Relaxed structures from a DFT study of an interstitial N2 molecule in amorphous In-Ga-Zn oxide (In:Ga:Zn = 2:1:3)

They can include metastable forms and reference structures, such as a clean host or a free molecule. Learned potentials proposed many of the starting structures, and made any amorphous part.

A periodic cell (Ga12In24N2O90Zn36), relaxed in r2SCAN:
164
Lattice="12.5601 0 0 0 12.5601 0 0 0 12.5601" pbc="T T T"
O 3.167 0.617 0.032
O 0.007 1.371 0.227
Zn 10.949 5.279 0.206
O 0.951 11.053 0.248
In 8.634 2.657 0.32
Zn 2.781 8.353 0.254
O 5.672 2.25 0.438
O 9.027 4.972 0.388
N 5.56 7.768 0.42
In 9.197 9.728 0.384
Ga 6.12 0.497 0.629
In 3.585 2.56 1.009
O 10.262 11.652 1.034
O 7.832 0.778 1.094
N 4.736 7.713 1.149
Zn 12.331 7.854 1.075
O 7.129 9.934 1.131
O 10.287 1.765 1.345
In 3.103 11.304 1.303
O 1.514 3.242 1.392
O 12.055 5.972 1.535
O 3.828 4.941 1.556
In 1.704 5.422 1.738
O 1.705 7.58 1.674
Zn 12.188 11.271 1.709
O 6.895 6.452 1.809
O 5.247 11.92 1.778
Ga 8.22 5.252 2.068
Ga 9.182 0.23 2.196
O 9.382 8.774 2.241
In 12.487 2.081 2.291
O 8.04 3.424 2.326
O 12.302 9.428 2.299
Zn 7.52 8.2 2.356
Zn 5.194 5.827 2.653
O 2.625 0.063 2.805
O 3.37 9.686 2.762
Ga 6.438 10.837 2.802
O 12.279 0.129 2.975
O 4.492 2.389 2.96
Zn 6.304 3.194 3.315
Zn 11.192 5.698 3.276
O 9.29 6.071 3.276
Ga 10.831 8.923 3.347
O 8.091 11.558 3.297
Zn 4.378 0.469 3.426
O 11.479 3.692 3.378
In 1.535 8.999 3.452
Zn 9.588 3.021 3.672
O 6.46 9.184 3.714
O 9.493 1.061 3.851
Zn 3.007 3.243 3.929
O 1.796 4.871 3.854
O 11.645 7.442 4.027
O 1.337 2.137 4.126
O 6.426 5.029 4.114
O 4.308 6.848 4.117
Zn 4.532 8.849 4.084
Zn 10.881 12.353 4.308
O 5.575 11.896 4.372
O 10.602 10.386 4.458
In 1.37 12.549 4.517
Zn 8.707 10.142 4.653
O 1.027 10.525 4.709
Zn 2.561 6.305 4.814
O 7.017 2.33 4.877
In 7.419 0.272 5.062
In 0.296 3.687 5.075
In 8.332 6.145 5.115
O 9.281 4.165 5.28
O 1.739 7.931 5.349
O 8.672 8.346 5.508
O 4.08 3.561 5.572
In 5.135 5.568 5.696
Zn 12.401 7.46 5.779
O 12.011 12.425 5.867
O 2.915 0.213 6
O 4.662 9.348 6.039
Zn 12.131 10.46 5.966
O 7.648 10.952 6.108
O 12.346 5.545 6.151
Zn 4.726 11.788 6.179
Zn 5.66 2.699 6.304
Zn 8.373 2.733 6.25
In 6.737 8.934 6.326
Zn 3.015 2.16 6.543
O 11.551 2.741 6.463
O 6.72 6.725 6.463
O 8.868 0.88 6.572
O 5.868 0.877 6.725
Zn 10.758 1.012 6.76
O 1.52 3.455 6.858
O 3.366 6.232 6.85
O 11.603 8.829 6.911
In 10.577 4.507 7.027
O 9.369 6.211 7.095
In 3.012 8.482 7.136
Zn 9.791 8.138 7.159
O 5.817 4.386 7.576
In 1.328 5.379 7.684
O 1.77 10.084 7.717
Zn 8.319 11.841 7.703
O 8.67 3.58 7.992
In 2.431 12.072 8.103
In 7.659 5.495 8.214
O 4.613 11.616 8.209
In 0.386 2.342 8.338
Zn 4.191 4.93 8.33
O 7.163 9.456 8.322
O 0.45 0.216 8.449
O 2.841 1.629 8.356
Zn 0.317 9.013 8.421
O 10.143 11.431 8.42
Zn 5.732 0.721 8.617
O 1.207 7.259 8.587
O 12.015 4.405 8.714
O 10.79 1.622 8.847
Zn 5.415 10.07 8.94
O 3.905 8.727 9.07
O 7.63 0.391 9.168
O 9.492 8.404 9.154
O 2.634 4.79 9.31
Ga 11.424 12.49 9.281
In 8.829 2.13 9.536
O 6.76 6.787 9.629
Ga 10.081 10.085 9.625
Zn 3.081 2.781 9.869
O 9.219 5.441 9.931
Ga 7.658 8.51 9.928
O 11.884 9.787 9.855
O 5.068 1.831 10.059
Ga 10.963 4.897 10.13
Zn 4.967 7.533 10.245
O 2.675 11.755 10.261
O 1.174 2.178 10.383
Zn 2.951 9.813 10.441
In 1.481 6.676 10.592
O 6.055 9.203 10.662
Zn 4.264 0.224 10.941
Zn 10.316 7.616 10.88
Zn 7.946 12.203 10.945
O 7.65 3.119 11.049
O 11.752 6.387 10.957
O 8.883 10.494 10.981
O 11.768 12.094 11.059
Ga 5.716 3.1 11.311
O 1.429 8.745 11.293
O 9.366 1.053 11.364
In 7.716 5.76 11.428
O 3.492 7.01 11.376
In 1.295 0.264 11.49
O 3.665 3.391 11.628
O 11.182 3.741 11.577
O 5.812 4.964 11.559
O 8.495 7.81 11.612
Ga 0 9.943 11.577
O 6.055 12.075 11.609
In 0.664 3.366 11.959
O 1.503 5.271 12.126
Zn 3.897 5.27 12.113
O 3.79 9.996 12.347
Zn 5.791 10.173 12.286
Ga 10.847 0.604 12.409
O 11.189 8.898 12.351

A periodic cell (Ga12In24N2O90Zn36), relaxed in HSE06:
164
Lattice="12.5601 0 0 0 12.5601 0 0 0 12.5601" pbc="T T T"
O 3.158 0.611 0.049
O 0.009 1.375 0.244
Zn 10.943 5.301 0.196
O 0.946 11.049 0.247
In 8.642 2.665 0.316
N 5.643 7.607 0.266
Zn 2.793 8.345 0.266
O 5.655 2.238 0.439
O 9.014 4.987 0.379
In 9.208 9.763 0.406
Ga 6.127 0.497 0.627
In 3.58 2.56 1.003
N 4.867 7.773 1.015
O 10.266 11.671 1.048
O 7.838 0.785 1.075
Zn 12.342 7.854 1.094
O 7.137 9.941 1.126
O 10.282 1.783 1.329
In 3.117 11.294 1.315
O 1.52 3.243 1.389
O 3.819 4.97 1.549
O 12.057 5.971 1.535
In 1.706 5.421 1.733
O 1.716 7.572 1.687
Zn 12.194 11.273 1.716
O 5.258 11.925 1.782
O 6.897 6.468 1.863
Ga 8.214 5.26 2.061
Ga 9.18 0.257 2.192
O 9.388 8.786 2.239
In 12.507 2.086 2.304
O 8.042 3.434 2.31
O 12.31 9.426 2.315
Zn 7.521 8.222 2.361
Zn 5.189 5.825 2.662
O 2.627 0.029 2.82
O 3.364 9.673 2.761
Ga 6.446 10.851 2.802
O 4.478 2.398 2.946
O 12.295 0.141 2.973
Zn 6.315 3.182 3.312
Zn 11.195 5.699 3.27
O 9.288 6.048 3.282
O 8.082 11.588 3.306
Zn 4.376 0.478 3.413
O 11.502 3.686 3.383
Ga 10.831 8.928 3.352
In 1.541 9.01 3.458
Zn 9.602 3.032 3.658
O 6.462 9.21 3.712
O 9.52 1.074 3.831
O 1.786 4.877 3.849
Zn 3.005 3.257 3.932
O 11.62 7.443 4.037
O 1.341 2.136 4.14
O 6.402 5 4.119
O 4.307 6.84 4.121
Zn 4.541 8.841 4.08
Zn 10.89 12.357 4.298
O 5.566 11.916 4.383
O 10.588 10.389 4.452
In 1.369 12.546 4.521
Zn 8.698 10.152 4.668
O 1.02 10.529 4.702
Zn 2.56 6.305 4.819
O 7.023 2.309 4.87
In 7.403 0.262 5.075
In 0.301 3.683 5.085
In 8.345 6.138 5.115
O 9.286 4.167 5.28
O 1.742 7.938 5.341
O 8.664 8.344 5.513
O 4.059 3.558 5.588
In 5.138 5.577 5.687
Zn 12.409 7.454 5.772
O 12.012 12.423 5.856
O 2.889 0.214 6.018
O 4.675 9.282 6.043
Zn 12.121 10.458 5.954
O 7.639 10.95 6.124
Zn 8.398 2.715 6.232
O 12.356 5.54 6.162
Zn 4.716 11.864 6.194
Zn 5.667 2.72 6.28
In 6.74 8.918 6.322
O 6.737 6.707 6.433
O 8.892 0.861 6.533
O 11.546 2.756 6.461
Zn 2.989 2.161 6.56
O 5.872 0.906 6.742
Zn 10.783 1.018 6.767
O 3.359 6.239 6.844
O 1.498 3.455 6.88
O 11.608 8.823 6.91
In 10.576 4.506 7.025
O 9.368 6.2 7.094
In 3.017 8.492 7.126
Zn 9.793 8.132 7.165
O 5.819 4.396 7.552
In 1.308 5.372 7.709
O 1.777 10.075 7.735
Zn 8.348 11.868 7.694
O 8.659 3.563 7.98
In 2.417 12.074 8.12
In 7.655 5.475 8.191
O 4.605 11.623 8.215
Zn 4.175 4.932 8.28
O 7.136 9.405 8.311
O 0.436 0.229 8.438
O 2.825 1.62 8.371
In 0.384 2.346 8.357
Zn 0.313 9.004 8.428
O 10.146 11.439 8.451
Zn 5.737 0.723 8.63
O 1.176 7.231 8.625
O 11.997 4.404 8.716
O 10.786 1.629 8.847
Zn 5.405 10.056 8.915
O 3.888 8.732 9.067
O 7.642 0.405 9.166
O 9.482 8.425 9.157
O 2.639 4.771 9.294
Ga 11.424 12.508 9.298
In 8.832 2.139 9.536
O 6.747 6.755 9.604
Ga 10.077 10.094 9.649
Zn 3.066 2.788 9.876
O 9.2 5.392 9.911
Ga 7.64 8.47 9.911
O 11.877 9.778 9.875
O 5.058 1.831 10.068
Ga 10.953 4.897 10.133
Zn 4.952 7.537 10.222
O 2.658 11.756 10.273
O 1.161 2.174 10.402
Zn 2.939 9.812 10.454
In 1.471 6.678 10.615
O 6.054 9.192 10.656
Zn 10.309 7.644 10.894
Zn 7.961 12.219 10.945
Zn 4.252 0.23 10.956
O 11.715 6.387 10.97
O 8.906 10.512 11.017
O 7.651 3.09 11.058
O 11.78 12.112 11.064
Ga 5.717 3.086 11.318
O 1.423 8.736 11.311
O 9.385 1.063 11.354
In 7.722 5.743 11.398
O 3.481 6.998 11.368
In 1.292 0.262 11.515
O 3.664 3.388 11.639
O 11.19 3.753 11.581
O 5.832 4.942 11.555
O 8.476 7.785 11.582
Ga -0.001 9.935 11.589
O 6.058 12.087 11.607
In 0.653 3.364 11.968
O 1.475 5.267 12.125
Zn 3.914 5.264 12.108
Zn 5.805 10.19 12.268
Ga 10.85 0.618 12.414
O 11.185 8.906 12.369
O 3.796 9.996 12.361
